Relaxed crystal structures

Cd4BeTe5 (P3m1), relaxed in r2SCAN+rVV10:
{"group": "P3m1", "cell": {"a": 4.468, "c": 37.242}, "sites": [["Cd", "1a", 0, 0, 0], ["Cd", "1a", 0, 0, 0.2077], ["Cd", "1a", 0, 0, 0.4154], ["Cd", "1a", 0, 0, 0.6036], ["Cd", "1a", 0, 0, 0.792], ["Cd", "1b", "1/3", "2/3", 0.1039], ["Cd", "1b", "1/3", "2/3", 0.3116], ["Cd", "1b", "1/3", "2/3", 0.8961], ["Be", "1b", "1/3", "2/3", 0.5098], ["Be", "1b", "1/3", "2/3", 0.6982], ["Te", "1a", 0, 0, 0.1326], ["Te", "1a", 0, 0, 0.3404], ["Te", "1a", 0, 0, 0.5281], ["Te", "1a", 0, 0, 0.7165], ["Te", "1a", 0, 0, 0.9249], ["Te", "1b", "1/3", "2/3", 0.0288], ["Te", "1b", "1/3", "2/3", 0.2365], ["Te", "1b", "1/3", "2/3", 0.4443], ["Te", "1b", "1/3", "2/3", 0.6327], ["Te", "1b", "1/3", "2/3", 0.821]]}

MgCd4Te5 (R3m), relaxed in r2SCAN+rVV10:
{"group": "R3m", "cell": {"a": 4.601, "c": 56.282}, "sites": [["Mg", "3a", 0, 0, 0], ["Cd", "3a", 0, 0, 0.2005], ["Cd", "3a", 0, 0, 0.4], ["Cd", "3a", 0, 0, 0.601], ["Cd", "3a", 0, 0, 0.8002], ["Te", "3a", 0, 0, 0.0496], ["Te", "3a", 0, 0, 0.2507], ["Te", "3a", 0, 0, 0.4501], ["Te", "3a", 0, 0, 0.6512], ["Te", "3a", 0, 0, 0.8504]]}

MgBe4Te5 (I-4m2), relaxed in r2SCAN+rVV10:
{"group": "I-4m2", "cell": {"a": 4.064, "c": 29.512}, "sites": [["Mg", "2a", 0, 0, 0], ["Be", "4e", 0, 0, 0.203], ["Be", "4e", 0, 0, 0.3912], ["Te", "2c", 0, 0.5, 0.25], ["Te", "4f", 0, 0.5, 0.0621], ["Te", "4f", 0, 0.5, 0.656]]}
